Relaxed structures: Pmmn Cu3Al(100) on P63/mmc Ti(0001)

2 cells of Cu3Al(100) on 6 of Ti(0001), with [010] along [1-100]; the film is strained by −0.4% and −2.3% in the plane and +0.9% along its normal. The learned potential PET-MAD placed the film on the substrate, for up to three pairs of terminations. DFT then relaxed up to 6 Å on each side of the interface, with the rest of the substrate held and the rest of the film rigid, and the same atoms of each slab alone.

The interface (12 Al, 36 Cu and 30 Ti atoms), relaxed in r2SCAN+rVV10:
78
Lattice="0 5.0749 0 -8.79 0 0 0 0 35.84" pbc="T T F"
Ti -7.334 0.847 6.917
Ti -4.404 0.847 6.917
Ti -1.474 0.847 6.917
Ti -5.869 3.385 6.917
Ti -2.939 3.385 6.917
Ti -0.009 3.385 6.917
Ti -5.86 1.69 9.088
Ti -2.93 1.69 9.088
Ti 0 1.69 9.088
Ti -7.325 4.228 9.088
Ti -4.395 4.228 9.088
Ti -1.465 4.228 9.088
Ti -7.325 0.846 11.448
Ti -4.395 0.846 11.448
Ti -1.465 0.846 11.448
Ti -5.86 3.383 11.448
Ti -2.93 3.383 11.448
Ti 0 3.383 11.448
Ti -0.001 1.67 13.727
Ti -4.397 4.229 13.722
Ti -5.888 1.719 13.812
Ti -2.909 1.72 13.807
Ti -7.305 4.255 13.784
Ti -1.493 4.253 13.789
Ti -0.002 3.332 15.937
Ti -7.406 0.838 16.038
Ti -4.396 0.833 15.98
Ti -1.399 0.851 16.037
Ti -5.809 3.437 16.021
Ti -2.997 3.433 16.027
Cu -0.007 1.934 18.24
Cu -6.47 0.69 18.349
Cu -4.406 2.048 18.269
Cu -6.73 3.201 18.345
Cu -2.079 3.171 18.342
Al -4.412 4.453 18.343
Al -0.015 4.586 18.349
Cu -2.341 0.664 18.353
Cu -0.776 0.705 20.427
Cu -5.17 3.228 20.436
Cu -5.094 0.693 20.455
Al -7.342 1.924 20.456
Al -2.945 1.971 20.458
Cu -0.699 3.238 20.452
Cu -7.317 4.504 20.451
Cu -2.921 4.463 20.452
Al -8.785 4.506 22.548
Cu -6.569 0.688 22.551
Cu -2.193 0.684 22.551
Cu -4.397 1.963 22.562
Cu -0.003 1.954 22.557
Cu -6.588 3.216 22.553
Cu -2.174 3.214 22.553
Al -4.389 4.488 22.551
Cu -5.123 0.687 24.655
Cu -0.728 0.687 24.655
Al -7.312 1.959 24.656
Al -2.917 1.959 24.656
Cu -5.123 3.228 24.655
Cu -0.728 3.228 24.655
Cu -7.316 4.495 24.655
Cu -2.921 4.495 24.655
Cu -6.589 0.7 26.741
Cu -2.194 0.7 26.741
Cu -8.784 1.957 26.739
Cu -4.389 1.957 26.739
Cu -6.591 3.218 26.741
Cu -2.196 3.218 26.741
Al -4.398 4.497 26.747
Al -0.003 4.497 26.747
Cu -5.109 0.687 28.839
Cu -0.714 0.687 28.839
Cu -5.11 3.227 28.837
Cu -0.715 3.227 28.837
Cu -7.309 4.494 28.83
Cu -2.914 4.494 28.83
Al -7.309 1.958 28.929
Al -2.914 1.958 28.929

The strained slab of Pmmn Cu3Al(100) alone (12 Al and 36 Cu atoms), relaxed in r2SCAN+rVV10:
48
Lattice="0 5.0749 0 -8.79 0 0 0 0 24" pbc="T T F"
Al -8.779 4.487 6.629
Al -4.384 4.487 6.629
Cu -6.593 0.679 6.754
Cu -2.199 0.679 6.754
Cu -8.788 1.95 6.755
Cu -4.393 1.95 6.755
Cu -6.593 3.22 6.754
Cu -2.198 3.22 6.754
Cu -5.141 0.668 8.837
Cu -0.746 0.668 8.837
Cu -5.141 3.233 8.837
Cu -0.746 3.234 8.837
Al -7.332 1.951 8.854
Al -2.937 1.951 8.854
Cu -7.342 4.488 8.868
Cu -2.946 4.488 8.868
Cu -6.602 0.687 10.946
Cu -2.207 0.687 10.946
Cu -4.42 1.951 10.936
Cu -0.025 1.951 10.936
Cu -6.602 3.215 10.946
Cu -2.207 3.215 10.946
Al -4.41 4.488 10.962
Al -0.015 4.488 10.962
Cu -5.132 0.68 13.046
Cu -0.737 0.68 13.046
Al -7.322 1.952 13.047
Al -2.927 1.952 13.047
Cu -5.132 3.222 13.046
Cu -0.737 3.222 13.046
Cu -7.325 4.489 13.046
Cu -2.93 4.489 13.046
Cu -6.598 0.693 15.132
Cu -2.203 0.693 15.132
Cu -4.399 1.95 15.13
Cu -0.004 1.95 15.13
Cu -6.6 3.212 15.132
Cu -2.205 3.212 15.132
Al -4.408 4.49 15.138
Al -0.013 4.49 15.138
Cu -5.118 0.68 17.231
Cu -0.723 0.68 17.231
Cu -5.119 3.22 17.228
Cu -0.724 3.22 17.228
Cu -7.318 4.488 17.221
Cu -2.923 4.488 17.221
Al -7.318 1.951 17.321
Al -2.923 1.951 17.321
